Relaxed structures: amorphous In56Mg21Ga16Sn7 oxide

A learned potential made each cell by melting and quenching, and DFT then relaxed it at 0 K.

A cell of the glass, with its volume free (Ga7In23Mg9O60Sn3), relaxed in r2SCAN+rVV10:
102
Lattice="10.8451 0 0 0 10.8451 0 0 0 10.8451" pbc="T T T"
Mg 3.002 6.027 0.135
Mg 6.185 6.345 0.247
In 8.102 9.328 0.242
O 1.584 2.245 0.302
Mg 0.246 8.173 0.298
O 4.327 1.393 0.444
O 9.636 2.317 0.411
O 6.558 3.157 0.568
O 9.138 7.455 0.763
O 9.842 10.38 0.753
In 0.157 3.845 0.99
Mg 3.376 3.314 1.213
O 4.506 6.927 1.154
Ga 4.64 8.775 1.166
In 2.444 0.529 1.38
Sn 6.135 1.323 1.351
O 1.921 4.847 1.541
O 6.344 9.182 1.868
O 6.964 5.953 2.068
In 9.803 1.017 2.221
O 0.902 7.511 2.163
O 3.486 9.724 2.241
O 7.767 1.825 2.423
O 9.456 4.664 2.362
In 7.263 3.937 2.499
In 8.965 6.706 2.625
O 2.925 2.064 2.749
O 5.061 3.95 2.756
Mg 5.076 5.95 2.833
Ga 1.653 6.017 2.976
O 0.982 10.771 2.952
O 5.342 1.077 3.162
O 0.04 2.652 3.174
Mg 1.879 8.888 3.191
O 8.565 8.502 3.57
Ga 6.748 8.64 3.612
O 3.342 6.221 3.679
Ga 4.324 2.701 3.907
O 9.107 0.474 4.075
Mg 4.378 10.439 4.09
Sn 9.926 4.079 4.325
In 7.186 1.213 4.389
In 1.513 1.601 4.352
O 5.868 7.127 4.377
O 0.751 5.337 4.478
O 7.954 3.453 4.584
In 10.058 9.681 4.609
O 3.381 8.862 4.72
O 9.032 6.029 4.783
O 0.743 8.358 4.798
O 6.28 10.027 4.764
O 2.879 3.138 5.091
Ga 4.073 7.215 5.083
O 5.502 2.282 5.41
O 3.202 0.505 5.459
O 0.496 0.296 5.838
O 10.561 3.294 6.045
In 10.696 6.843 6.002
Mg 2.347 4.732 6.096
In 7.412 6.344 6.168
In 2.095 9.669 6.189
O 7.904 1.055 6.425
O 9.099 8.96 6.424
O 3.373 6.409 6.516
In 7.061 3.057 6.733
In 7.224 9.889 6.656
In 3.864 2.028 6.78
O 6.14 4.902 6.832
In 9.99 1.51 6.988
O 6.424 7.93 7.057
O 0.994 5.608 7.301
O 0.828 8.452 7.42
O 9.137 6.132 7.499
O 3.181 3.759 7.708
O 3.338 8.991 7.917
Ga 10.104 9.216 7.987
O 8.668 3.055 8.125
In 10.438 4.305 8.074
O 5.881 10.238 8.141
In 2.31 7.025 8.245
O 5.664 2.567 8.293
O 9.855 0.102 8.489
O 0.553 2.444 8.587
In 4.951 4.635 8.643
O 3.264 0.97 8.666
Sn 5.328 8.356 8.701
O 4.387 6.641 9.192
Mg 2.421 2.827 9.317
Ga 2.866 10.097 9.341
In 5.337 0.887 9.43
O 9.635 8.442 9.523
In 8.701 6.574 9.585
O 7.027 5.219 9.722
In 10.838 0.963 10.111
In 8.133 3.418 10.108
O 9.914 4.813 10.127
O 6.826 7.956 10.053
O 1.659 7.159 10.167
O 3.636 4.233 10.337
O 4.401 9.469 10.287
O 1.507 10.253 10.538
O 6.975 0.308 10.707

A cell of the glass, with its volume free (Ga6In24Mg9O60Sn3), relaxed in r2SCAN+rVV10:
102
Lattice="10.8738 0 0 0 10.8738 0 0 0 10.8738" pbc="T T T"
Ga 2.74 1.029 0.017
O 10.155 6.788 0.056
In 7.665 0.149 0.409
O 3.606 2.838 0.431
O 6.984 7.375 0.353
Mg 10.695 0.141 0.745
O 1.16 1.65 0.876
O 2.333 5.468 0.995
O 3.723 8.005 0.971
In 1.23 3.696 1.104
O 5.014 5.179 1.112
O 9.05 9.522 1.066
O 6.167 9.772 1.29
O 5.989 1.684 1.414
O 8.9 1.636 1.488
In 7.056 5.448 1.462
Mg 2.213 9.172 1.593
O 3.213 0.08 1.688
O 10.303 4.605 1.914
Ga 10.095 6.42 1.862
Mg 7.401 8.417 2.027
Mg 4.801 3.315 2.069
Sn 3.868 6.419 2.231
Sn 5.087 0.189 2.373
O 0.733 10.274 2.454
O 8.358 6.642 2.606
O 6.657 3.889 2.892
O 0.212 7.58 2.862
In 1.871 1.073 3.01
O 5.793 7.204 3.143
O 1.378 3.123 3.163
In 7.9 2.234 3.251
O 3.856 2.139 3.511
O 2.996 7.738 3.497
In 10.095 9.4 3.464
O 4.015 4.842 3.586
Mg 10.659 4.145 3.727
O 8.032 8.962 3.902
O 6.639 0.666 4.01
O 4.406 10.228 3.994
O 9.328 0.403 4.268
Ga 2.71 3.731 4.323
Mg 4.65 8.387 4.396
Mg 5.739 4.403 4.578
Sn 7.428 7.077 4.562
In 1.366 7.167 4.622
O 9.185 3.321 4.667
O 1.129 5.11 4.721
O 1.189 1.079 4.952
Ga 7.846 10.539 5.139
In 4.704 1.194 5.214
O 9.298 6.634 5.35
O 0.302 8.817 5.457
O 5.908 2.81 5.606
O 6.983 5.438 5.556
In 10.184 1.731 5.693
O 6.041 8.135 5.726
O 2.978 3.46 6.123
O 3.504 0.003 6.309
In 1.483 10.393 6.261
O 2.562 6.723 6.37
In 8.914 4.786 6.451
O 8.365 9.423 6.643
O 8.045 1.106 6.653
In 1.478 4.864 6.8
O 10.753 3.338 7.016
In 9.857 7.845 6.962
Ga 6.784 2.411 7.189
O 10.805 0.521 7.343
O 10.615 5.959 7.618
In 6.718 8.452 7.643
O 5.219 1.593 7.864
Mg 3.677 3.053 7.911
O 7.747 3.832 7.86
O 2.206 9.389 7.98
In 3.373 7.456 8.075
O 7.929 6.92 8.349
In 3.889 10.818 8.303
In 8.938 10.864 8.302
O 4.899 8.97 8.503
In 0.517 2.154 8.71
O 2.259 4.537 8.755
O 10.196 8.904 8.78
O 2.496 1.601 8.946
Mg 6.725 5.208 8.977
O 5.108 3.894 9.071
O 4.852 6.542 9.299
Ga 1.084 8.964 9.4
O 7.518 9.675 9.415
O 1.821 7.268 9.515
In 0.473 5.701 9.593
O 7.415 1.593 9.773
O 9.966 1.037 9.874
In 5.437 2.118 10.14
O 10.837 3.722 10.131
In 8.694 8.018 10.145
O 4.398 0.232 10.283
In 3.742 4.971 10.269
In 8.907 2.911 10.624
O 7.661 4.523 10.629
In 5.27 8.414 10.566
O 1.444 10.061 10.769

A cell of the glass, with its volume free (Ga7In23Mg8O59Sn3), relaxed in r2SCAN+rVV10:
100
Lattice="10.8946 0 0 0 10.8946 0 0 0 10.8946" pbc="T T T"
O 7.047 5.981 0.115
O 3.666 9.86 0.12
Ga 8.806 5.591 0.275
Ga 0.892 9.861 0.471
In 6.527 8.127 0.601
O 1.33 0.77 0.713
O 4.148 4.891 0.752
O 10.032 9.225 0.795
O 9.669 1.661 1.008
O 6.831 2.714 1.083
O 7.263 10.172 1.256
O 4.298 1.777 1.394
O 1.667 6.33 1.814
In 6.087 0.805 1.95
Ga 3.483 6.097 1.943
O 4.455 7.661 1.878
Ga 3.605 9.32 1.901
O 9.347 5.136 2.003
O 1.76 9.156 1.997
In 5.079 3.616 2.147
In 8.519 3.144 2.304
O 7.507 7.534 2.324
Mg 0.353 1.276 2.537
In 8.832 9.087 2.604
In 10.876 6.11 2.955
O 4.727 10.37 2.983
O 10.161 10.644 3.163
O 6.76 4.31 3.327
O 7.282 1.664 3.573
O 10.063 2.547 3.617
O 3.72 5.223 3.575
O 10.375 7.977 3.588
O 1.751 0.472 3.748
In 6.87 6.314 3.834
Sn 0.899 9.527 3.834
O 4.638 2.548 4.076
Mg 3.586 0.814 4.165
O 7.735 9.832 4.25
In 8.887 0.679 4.541
O 2.489 8.45 4.534
Mg 3.532 6.883 4.611
In 5.795 9.504 4.703
O 5.388 7.452 4.827
Ga 6.432 2.75 4.912
O 0.282 5.622 4.889
In 10.418 3.75 5.337
In 3.531 3.971 5.352
O 8.184 6.449 5.427
O 1.417 3.029 5.628
O 4.159 10.511 5.628
O 8.386 3.337 5.75
O 0.211 9.34 5.747
O 5.826 4.2 6.003
In 10.312 7.251 6.084
O 9.554 0.713 6.422
O 3.628 5.96 6.363
O 6.458 1.457 6.468
In 2.272 9.288 6.499
O 3.599 2.457 6.795
Sn 7.626 5.002 6.777
Mg 5.085 7.397 6.853
O 6.323 9.141 6.857
O 9.632 5.327 7.209
O 1.21 7.425 7.26
O 1.591 0.194 7.428
Mg 10.585 10.332 7.437
Sn 1.702 2.196 7.472
In 5.022 10.633 7.496
In 8.397 1.881 7.569
Ga 2.332 6.086 7.66
In 5.365 2.761 7.829
O 6.517 6.375 7.846
O 9.557 8.404 7.792
O 3.811 8.743 7.764
O 1.652 4.415 8.015
In 7.527 8.201 8.178
O 10.614 2.48 8.335
O 7.326 3.638 8.294
In 10.544 4.601 8.862
O 4.879 1.005 9.043
O 4.652 4.002 9.251
O 7.795 1.211 9.424
O 2.211 2.241 9.494
O 2.968 6.337 9.476
O 10.391 10.451 9.454
Mg 3.416 8.415 9.652
Ga 10.045 8.534 9.712
Mg 2.801 4.149 9.828
In 5.372 5.786 9.785
O 5.331 7.857 9.86
O 8.084 8.757 10.046
O 1.272 8.505 10.101
Mg 7.484 2.974 10.165
O 10.063 6.628 10.178
O 9.134 3.981 10.329
In 0.204 2.207 10.449
In 3.429 0.972 10.59
O 0.961 4.362 10.635
In 1.216 6.492 10.723
In 8.733 10.867 10.745

A cell of the glass, with its volume free (Ga7In23Mg9O60Sn3), relaxed in r2SCAN+rVV10:
102
Lattice="10.8475 0 0 0 10.8475 0 0 0 10.8475" pbc="T T T"
In 5.143 0.927 0.077
O 1.016 2.189 0.358
O 9.521 5.14 0.779
O 6.83 10.753 0.796
O 1.537 5.07 1.037
O 8.746 8.377 0.972
In 3.358 6.329 1.141
In 2.354 9.547 1.1
O 8.662 2.518 1.221
Mg 2.595 3.281 1.214
Ga 5.641 3.774 1.341
In 10.397 0.995 1.414
O 4.152 10.433 1.482
O 7.072 4.822 1.833
O 5.653 2.043 1.863
Mg 5.797 9.113 1.853
O 4.125 4.535 1.984
Mg 7.368 1.038 2.287
O 4.854 7.282 2.3
O 2.164 7.782 2.296
O 1.107 10.642 2.382
In 0.508 6.348 2.455
O 9.034 10.743 2.626
O 2.83 2.416 2.914
In 8.733 3.776 2.937
Ga 8.867 8.88 2.938
In 4.402 0.975 3.209
O 10.453 8.056 3.239
O 7.213 8.114 3.321
O 6.1 10.638 3.296
O 10.642 2.305 3.394
In 6.456 6.166 3.353
O 10.101 5.183 3.595
Mg 1.521 1.264 3.818
O 7.785 2.109 3.89
O 2.058 5.5 3.917
Mg 0.866 9.35 3.95
In 3.431 7.239 4.013
In 3.609 4.063 4.129
Mg 0.574 3.949 4.372
O 7.635 4.771 4.58
O 3.096 0.263 4.656
In 9.328 0.881 4.653
O 4.865 5.778 4.803
O 4.972 2.653 4.921
O 8.678 9.675 5.024
In 6.563 9.751 5.015
O 0.416 0.142 5.101
O 4.832 8.47 5.05
O 2.087 8.384 5.243
O 2.071 2.999 5.454
Mg 9.308 5.668 5.465
In 6.974 2.971 5.632
Mg 3.531 9.655 5.957
O 10.547 4.266 6.13
O 10.318 7.24 6.207
In 3.69 1.619 6.27
O 5.257 0.164 6.383
In 5.63 7.131 6.448
O 8.503 1.671 6.453
Ga 1.246 7.323 6.514
O 7.793 6.426 6.673
Ga 0.751 0.324 6.878
In 8.913 8.574 6.881
O 6.854 8.907 6.988
O 2.183 5.82 7.098
Sn 1.312 3.883 7.186
O 2.506 10.838 7.334
O 6.525 3.585 7.611
O 10.171 10.283 7.688
O 0.619 1.915 7.933
O 3.206 2.944 7.888
O 4.455 8.573 7.853
Ga 7.292 5.237 7.968
Ga 5.765 10.215 7.978
O 5.513 5.922 8.143
O 1.476 8.259 8.16
In 9.058 1.309 8.417
Mg 3.004 9.497 8.841
O 7.313 0.05 8.856
In 4.727 3.924 8.973
O 1.042 4.57 9.056
O 8.895 8.3 9.125
O 4.47 0.054 9.202
In 1.895 6.461 9.286
In 2.209 1.533 9.413
O 9.225 3.1 9.46
In 0.04 9.276 9.458
In 4.998 7.375 9.563
O 7.898 5.534 9.687
O 3.796 5.573 10.025
O 1.723 10.414 10.092
O 6.215 3.432 10.433
Sn 7.891 9.691 10.398
O 9.662 10.822 10.405
O 3.697 2.515 10.542
O 0.249 7.333 10.472
O 3.116 8.032 10.469
Sn 9.132 6.84 10.602
Ga 8.045 3.808 10.724
In 0.022 3.893 10.652
O 6.31 8.382 10.681

A cell of the glass, with its volume free (Ga6In24Mg9O60Sn3), relaxed in r2SCAN+rVV10:
102
Lattice="10.8456 0 0 0 10.8456 0 0 0 10.8456" pbc="T T T"
In 3.704 0.804 0.09
O 10.22 9.378 0.181
In 6.949 2.014 0.434
O 2.972 5.704 0.436
In 9.393 4.392 0.519
In 6.17 6.558 0.597
O 7.838 7.912 0.576
O 0.506 1.107 0.739
O 2.742 2.61 0.716
O 10.533 6.789 0.813
O 2.307 9.616 1.038
O 5.287 8.441 1.145
O 7.513 10.73 1.335
O 8.775 2.341 1.431
Mg 0.724 8.372 1.547
In 9.649 0.21 1.639
O 7.917 5.306 1.814
O 4.611 0.241 1.922
O 5.8 2.887 1.919
In 1.364 2.45 2.228
O 10.812 4.052 2.2
Ga 3.231 5.879 2.243
In 8.783 7.226 2.348
O 5.088 5.949 2.555
In 6.163 9.708 2.634
O 10.04 9.053 2.82
Mg 6.428 4.428 2.925
O 1.952 7.103 2.908
In 2.981 10.1 2.892
In 9.289 3.03 3.318
O 2.48 4.46 3.324
O 10.548 1.322 3.422
In 4.911 1.769 3.407
Mg 0.649 5.396 3.466
O 7.253 8.168 3.491
O 2.678 1.301 3.582
O 10.006 6.585 3.921
O 4.302 8.974 4.11
O 6.056 0.198 4.31
In 5.81 7.001 4.409
O 1.397 9.592 4.389
O 7.634 2.595 4.465
O 5.136 3.556 4.499
Mg 1.081 0.653 4.598
O 7.261 5.406 4.594
Ga 3.562 4.412 4.847
Sn 10.362 8.519 4.798
O 10.208 4.173 4.875
In 2.67 7.848 4.915
O 3.969 6.19 5.239
In 7.809 0.752 5.414
Ga 8.986 5.703 5.422
O 9.408 10.124 5.69
O 0.881 7.382 5.907
Mg 5.018 9.905 5.891
In 6.692 3.845 5.997
O 9.064 7.472 6.054
O 2.773 3.554 6.215
O 0.892 1.493 6.301
Ga 10.521 2.997 6.291
O 5.932 8.032 6.264
O 4.278 0.695 6.777
O 9.153 1.799 6.768
O 3.262 8.497 6.93
O 6.784 10.541 6.901
O 8.513 4.784 7.033
In 7.785 8.729 6.964
Mg 10.423 0.27 7.199
In 2.663 1.679 7.438
O 0.355 4.213 7.418
O 5.577 5.079 7.368
Ga 2.123 4.54 7.62
In 4.624 6.909 7.568
O 6.825 2.589 7.669
Sn 1.466 7.92 7.833
O 0.493 9.635 7.928
O 2.608 6.174 8.181
In 5.686 0.936 8.323
Mg 9.923 5.107 8.506
Ga 8.624 1.863 8.657
In 6.999 4.634 8.812
O 10.795 6.876 8.787
O 2.646 3.32 8.898
O 8.24 8.811 8.941
O 10.403 1.274 8.979
O 2.318 0.76 9.345
O 5.326 7.433 9.491
O 7.466 0.677 9.576
O 8.264 3.261 9.836
O 8.52 5.847 9.756
O 1.909 8.178 9.833
O 4.934 10.237 9.799
In 0.743 10.41 9.914
O 5.112 2.127 10.049
Mg 0.99 2.483 10.004
O 0.213 4.334 10.121
Sn 9.422 7.66 10.094
Mg 1.226 6.085 10.343
In 6.887 9.583 10.393
In 3.956 3.93 10.491
O 5.816 4.772 10.532
In 3.806 8.513 10.498

A cell of the glass, with its volume free (Ga7In23Mg8O59Sn3), relaxed in r2SCAN+rVV10:
100
Lattice="10.8187 0 0 0 10.8187 0 0 0 10.8187" pbc="T T T"
O 3.21 5.843 0.024
O 1.418 2.896 0.153
O 5.92 5.425 0.462
O 10.189 0.718 0.599
O 0.143 8.654 0.746
In 6.607 0.294 0.911
Mg 8.927 2.385 0.853
O 4.233 3.219 0.869
O 2.253 0.42 1.118
Ga 9.386 5.548 1.08
In 8.942 8.938 1.091
In 2.304 4.42 1.289
In 4.599 7.013 1.295
Ga 0.874 1.655 1.776
O 7.192 2.028 1.77
In 6.181 3.817 1.759
O 0.281 5.564 1.966
O 3.095 8.265 1.972
In 1.207 7.512 2.106
O 7.997 4.95 2.195
O 10.014 2.486 2.534
Mg 3.385 10.207 2.49
O 8.04 10.166 2.489
O 5.396 10.557 2.642
O 9.049 7.53 2.69
O 1.709 3.271 2.926
O 3.859 5.305 2.856
O 0.668 0.342 3.228
O 5.892 7.336 3.177
In 9.437 0.631 3.547
O 3.438 1.396 3.542
Mg 6.575 9.231 3.535
Ga 5.297 1.354 3.562
O 5.665 3.197 3.699
In 10.684 4.096 3.682
Mg 3.527 3.392 3.802
In 7.759 6.15 3.852
O 0.813 7.746 4.141
Ga 4.767 6.171 4.2
Ga 9.868 8.2 4.216
O 3.258 9.561 4.572
In 1.988 0.476 4.839
O 8.103 1.566 4.785
O 8.953 4.576 4.823
Mg 7.317 3.415 5.028
O 9.547 9.805 4.979
O 0.827 4.917 5.341
O 6.202 5.524 5.277
O 5.449 1.024 5.357
O 8.739 7.21 5.35
Mg 2.22 8.006 5.49
O 6.648 9.448 5.503
O 3.728 6.679 5.646
O 3.747 3.774 5.761
O 0.372 1 6.137
In 4.608 9.99 6.107
Sn 7.252 0.609 6.296
In 10.079 5.885 6.478
Sn 2.425 4.984 6.586
O 3.043 1.047 6.655
Mg 7.983 8.463 6.732
O 1.623 9.391 6.717
O 6.895 2.684 6.881
In 10.461 9.872 6.904
In 4.732 2.283 7.019
In 5.42 6.357 7.112
O 1.465 6.574 7.314
O 8.494 10.436 7.491
O 9.742 7.789 7.551
O 5.787 0.227 7.699
Sn 1.382 1.653 7.732
O 4.152 8.861 7.826
O 1.671 3.624 7.922
O 9.458 4.707 8.034
O 6.691 7.75 8.03
O 3.754 5.624 8.227
Ga 2.489 9.494 8.332
In 7.906 3.49 8.565
O 6.4 5.021 8.624
O 10.448 1.981 8.677
O 4.207 2.671 8.957
O 2.158 0.359 9.147
O 10.641 9.845 9.092
Ga 2.339 6.513 9.195
In 5.737 9.53 9.182
In 9.145 0.454 9.452
In 0.116 3.928 9.461
In 10.592 7.734 9.457
O 2.001 8.285 9.61
O 7.782 1.955 9.913
In 4.635 4.449 9.856
O 0.708 5.896 9.906
In 7.04 6.647 9.87
O 7.749 9.875 10.403
O 4.921 0.052 10.587
In 3.432 1.521 10.575
O 8.884 7.012 10.746
O 5.691 8.024 10.667
Mg 0.929 10.334 10.731
O 9.281 4.1 10.769
